Relaxed structures: I41md TaP(103) on R-3m Bi2Te3(0001)

4 cells of TaP(103) on 6 of Bi2Te3(0001), with [3-3-1] along [1-210]; the film is strained by +3.8% and −3.6% in the plane and +0.3% along its normal. The learned potential PET-MAD placed the film on the substrate, for up to three pairs of terminations. DFT then relaxed up to 6 Å on each side of the interface, with the rest of the substrate held and the rest of the film rigid, and the same atoms of each slab alone.

The interface (36 Bi, 40 P, 40 Ta and 54 Te atoms), relaxed in r2SCAN+rVV10:
170
Lattice="-8.7864 0 0 2.1966 -11.4138 0 0 0 56" pbc="T T F"
Te -6.583 -11.409 7.057
Te -2.189 -11.409 7.057
Te -4.386 -7.604 7.057
Te 0.007 -7.604 7.057
Te -6.583 -3.8 7.057
Te -2.189 -3.8 7.057
Bi -4.386 -10.141 8.764
Bi 0.007 -10.141 8.764
Bi -6.583 -6.336 8.764
Bi -2.19 -6.336 8.764
Bi -4.386 -2.531 8.764
Bi 0.007 -2.531 8.764
Te -6.586 -8.873 10.828
Te -2.193 -8.873 10.828
Te -4.39 -5.069 10.828
Te 0.003 -5.069 10.828
Te -6.586 -1.264 10.828
Te -2.193 -1.264 10.828
Bi -4.393 -7.609 12.864
Bi 0 -7.609 12.864
Bi -6.59 -3.805 12.864
Bi -2.197 -3.805 12.864
Bi -4.393 0 12.864
Bi 0 0 12.864
Te -4.393 -10.146 14.583
Te 0 -10.146 14.583
Te -6.59 -6.341 14.583
Te -2.197 -6.341 14.583
Te -4.393 -2.536 14.583
Te 0 -2.536 14.583
Te -6.59 -8.877 17.596
Te -2.197 -8.877 17.596
Te -4.393 -5.073 17.596
Te 0 -5.073 17.596
Te -6.59 -1.268 17.596
Te -2.197 -1.268 17.596
Bi -4.393 -7.609 19.315
Bi 0 -7.609 19.315
Bi -6.59 -3.805 19.315
Bi -2.197 -3.805 19.315
Bi -4.393 0 19.315
Bi 0 0 19.315
Te -4.393 -10.146 21.353
Te 0 -10.146 21.353
Te -6.59 -6.341 21.353
Te -2.197 -6.341 21.353
Te -4.393 -2.536 21.353
Te 0 -2.536 21.353
Bi -6.59 -8.877 23.391
Bi -2.197 -8.877 23.391
Bi -4.393 -5.073 23.391
Bi 0 -5.073 23.391
Bi -6.59 -1.268 23.391
Bi -2.197 -1.268 23.391
Te -4.393 -7.609 25.11
Te 0 -7.609 25.11
Te -6.59 -3.805 25.11
Te -2.197 -3.805 25.11
Te -4.393 0 25.11
Te 0 0 25.11
Te -4.393 -10.146 28.123
Te 0 -10.146 28.123
Te -6.59 -6.341 28.123
Te -2.197 -6.341 28.123
Te -4.393 -2.536 28.123
Te 0 -2.536 28.123
Bi -6.59 -8.877 29.842
Bi -2.197 -8.877 29.842
Bi -4.393 -5.073 29.842
Bi 0 -5.073 29.842
Bi -6.59 -1.268 29.842
Bi -2.197 -1.268 29.842
Te -2.212 -3.795 31.847
Te 0.036 -7.633 31.878
Te -6.577 -3.837 31.87
Te -4.363 -0.015 31.854
Te -6.558 -11.404 31.96
Te -4.376 -7.662 31.956
Bi -4.464 -10.13 33.875
Bi -6.612 -6.329 33.907
Bi -2.216 -6.309 33.931
Bi -4.404 -2.548 33.925
Bi -0.049 -10.111 33.99
Bi -0.031 -2.512 33.95
Te -6.576 -8.919 35.62
Te -4.35 -5.055 35.634
Te -0.014 -5.071 35.676
Te -6.651 -1.368 35.749
Te -2.187 -1.299 35.651
Te -2.175 -8.729 35.803
P -0.628 -10.434 38.071
P 0.957 -7.55 38.056
P -6.18 -4.659 38.068
P -4.463 -1.825 38.084
P -4.929 -9.351 38.58
Ta -1.331 -8.07 38.641
P -3.315 -6.489 38.569
Ta 0.327 -5.199 38.633
P -1.659 -3.648 38.58
Ta -6.779 -2.295 38.643
P 0.007 -0.769 38.587
Ta -2.921 -10.907 38.719
Ta 1.482 -9.82 39.224
Ta -5.676 -6.954 39.222
Ta -4.016 -4.093 39.219
Ta -2.335 -1.27 39.241
P -2.428 -9.25 40.519
P -0.788 -6.404 40.489
P -7.918 -3.545 40.48
P -6.275 -0.698 40.521
P 0.33 -11.029 41.109
Ta -4.797 -9.676 41.099
P -6.818 -8.173 41.098
Ta -3.15 -6.823 41.089
P -5.17 -5.323 41.095
Ta -1.494 -3.974 41.089
P -3.518 -2.476 41.104
Ta 0.152 -1.121 41.096
Ta -0.39 -8.605 41.735
Ta -7.534 -5.754 41.728
Ta -5.883 -2.906 41.731
Ta -4.231 -0.049 41.729
P -5.914 -10.889 42.989
P -4.267 -8.035 42.985
P -2.618 -5.184 42.982
P -0.971 -2.332 42.986
Ta 0.525 -11.329 43.608
P -1.532 -9.85 43.609
Ta -6.614 -8.475 43.608
P 0.115 -6.996 43.609
Ta -4.966 -5.622 43.608
P -7.024 -4.143 43.609
Ta -3.319 -2.768 43.608
P -5.376 -1.289 43.609
Ta -3.878 -10.261 44.236
Ta -2.23 -7.407 44.236
Ta -0.583 -4.554 44.236
Ta -7.722 -1.7 44.236
P 1.039 -9.695 45.476
P -6.1 -6.842 45.476
P -4.452 -3.989 45.476
P -2.805 -1.135 45.476
Ta -1.329 -10.116 46.115
P -3.406 -8.602 46.073
Ta 0.319 -7.263 46.115
P -1.758 -5.749 46.073
Ta -6.82 -4.409 46.115
P -0.111 -2.896 46.073
Ta -5.173 -1.556 46.115
P -7.25 -0.042 46.073
Ta -5.751 -9.013 46.835
Ta -4.103 -6.159 46.835
Ta -2.456 -3.306 46.835
Ta -0.808 -0.452 46.835
P -2.549 -11.287 48.05
P -0.901 -8.434 48.05
P 0.746 -5.58 48.05
P -6.393 -2.727 48.05
Ta -3.212 -8.924 48.433
Ta -1.565 -6.07 48.433
Ta 0.083 -3.217 48.433
Ta -7.056 -0.363 48.433
Ta -0.327 -10.726 48.785
Ta 1.321 -7.872 48.785
Ta -5.818 -5.019 48.785
Ta -4.171 -2.166 48.785
P -6.69 -10.26 48.965
P -5.043 -7.406 48.965
P -3.395 -4.553 48.965
P -1.748 -1.699 48.965

The strained slab of I41md TaP(103) alone (40 P and 40 Ta atoms), relaxed in r2SCAN+rVV10:
80
Lattice="-8.7864 0 0 2.1966 -11.4138 0 0 0 24" pbc="T T F"
P -0.656 -10.365 6.519
P 0.991 -7.511 6.52
P -6.148 -4.658 6.519
P -4.501 -1.805 6.52
P -4.889 -9.358 7.089
P -3.241 -6.504 7.089
P -1.594 -3.651 7.089
P 0.054 -0.797 7.089
Ta -2.895 -10.913 7.299
Ta -1.248 -8.06 7.299
Ta 0.4 -5.206 7.299
Ta -6.739 -2.353 7.299
Ta 1.513 -9.806 7.712
Ta -5.626 -6.953 7.712
Ta -3.978 -4.099 7.712
Ta -2.331 -1.246 7.712
P -2.416 -9.251 9.092
P -0.768 -6.397 9.092
P -7.907 -3.544 9.092
P -6.26 -0.69 9.092
P 0.354 -11.024 9.601
Ta -4.776 -9.674 9.624
P -6.785 -8.171 9.601
Ta -3.128 -6.821 9.624
P -5.137 -5.317 9.601
Ta -1.481 -3.967 9.624
P -3.49 -2.464 9.601
Ta 0.167 -1.114 9.624
Ta -0.355 -8.607 10.261
Ta -7.494 -5.754 10.261
Ta -5.847 -2.901 10.261
Ta -4.199 -0.047 10.261
P -5.891 -10.886 11.516
P -4.244 -8.032 11.516
P -2.596 -5.179 11.516
P -0.949 -2.325 11.516
Ta 0.553 -11.324 12.132
P -1.505 -9.845 12.133
Ta -6.586 -8.471 12.132
P 0.143 -6.992 12.133
Ta -4.939 -5.617 12.132
P -6.996 -4.138 12.133
Ta -3.292 -2.764 12.132
P -5.349 -1.285 12.133
Ta -3.85 -10.256 12.76
Ta -2.203 -7.403 12.76
Ta -0.555 -4.549 12.76
Ta -7.694 -1.696 12.76
P 1.067 -9.691 14
P -6.072 -6.838 14
P -4.425 -3.984 14
P -2.777 -1.131 14
Ta -1.301 -10.111 14.639
P -3.378 -8.598 14.597
Ta 0.346 -7.258 14.639
P -1.731 -5.745 14.597
Ta -6.793 -4.405 14.639
P -0.083 -2.891 14.597
Ta -5.146 -1.551 14.639
P -7.222 -0.038 14.597
Ta -5.723 -9.008 15.36
Ta -4.076 -6.155 15.36
Ta -2.428 -3.301 15.36
Ta -0.781 -0.448 15.36
P -2.521 -11.283 16.574
P -0.874 -8.429 16.574
P 0.774 -5.576 16.574
P -6.365 -2.722 16.574
Ta -3.185 -8.919 16.957
Ta -1.537 -6.066 16.957
Ta 0.11 -3.212 16.957
Ta -7.029 -0.359 16.957
Ta -0.299 -10.722 17.31
Ta 1.348 -7.868 17.31
Ta -5.791 -5.015 17.31
Ta -4.143 -2.161 17.31
P -6.662 -10.255 17.489
P -5.015 -7.402 17.489
P -3.368 -4.548 17.489
P -1.72 -1.695 17.489
